Relaxed crystal structures

Pr2Pt4P3 (I-4m2), relaxed in r2SCAN:
{"group": "I-4m2", "cell": {"a": 4.181, "c": 19.086}, "sites": [["Pr", "4e", 0, 0, 0.1279], ["Pt", "4e", 0, 0, 0.3039], ["Pt", "4f", 0, 0.5, 0.5], ["P", "2c", 0, 0.5, 0.25], ["P", "4e", 0, 0, 0.4269]]}

PrPtP (P63/mmc), relaxed in r2SCAN:
{"group": "P6_3/mmc", "cell": {"a": 4.192, "c": 16.311}, "sites": [["Pr", "2a", 0, 0, 0], ["Pr", "2b", 0, 0, 0.25], ["Pt", "4f", "1/3", "2/3", 0.126], ["P", "4f", "1/3", "2/3", 0.624]]}

PrPtP (P-6m2), relaxed in r2SCAN:
{"group": "P-6m2", "cell": {"a": 4.185, "c": 4.097}, "sites": [["Pr", "1a", 0, 0, 0], ["Pt", "1d", "1/3", "2/3", 0.5], ["P", "1f", "2/3", "1/3", 0.5]]}

PrP (Fm-3m), relaxed in PBEsol:
{"group": "Fm-3m", "cell": {"a": 5.874}, "sites": [["Pr", "4a", 0, 0, 0], ["P", "4b", 0.5, 0.5, 0.5]]}

Pr4PtP3 (Pm-3m), relaxed in r2SCAN:
{"group": "Pm-3m", "cell": {"a": 5.97}, "sites": [["Pt", "1a", 0, 0, 0], ["P", "3c", 0, 0.5, 0.5], ["Pr", "1b", 0.5, 0.5, 0.5], ["Pr", "3d", 0.5, 0, 0]]}

PrPt (Cmcm), relaxed in PBEsol:
{"group": "Cmcm", "cell": {"a": 3.908, "b": 10.811, "c": 4.522}, "sites": [["Pr", "4c", 0, 0.1377, 0.25], ["Pt", "4c", 0, 0.414, 0.25]]}

Pr3Pt2P (Cmmm), relaxed in r2SCAN:
{"group": "Cmmm", "cell": {"a": 4.322, "b": 17.622, "c": 4.025}, "sites": [["Pr", "2a", 0, 0, 0], ["P", "2c", 0.5, 0, 0.5], ["Pr", "4j", 0, 0.3362, 0.5], ["Pt", "4i", 0, 0.192, 0]]}

Pr3PtP2 (Cmcm), relaxed in r2SCAN:
{"group": "Cmcm", "cell": {"a": 4.14, "b": 35.759, "c": 4.225}, "sites": [["Pr", "4c", 0, 0.0451, 0.25], ["P", "4c", 0, 0.125, 0.25], ["Pr", "4c", 0, 0.2091, 0.25], ["P", "4c", 0, 0.2924, 0.25], ["Pr", "4c", 0, 0.3736, 0.25], ["Pt", "4c", 0, 0.4738, 0.25]]}
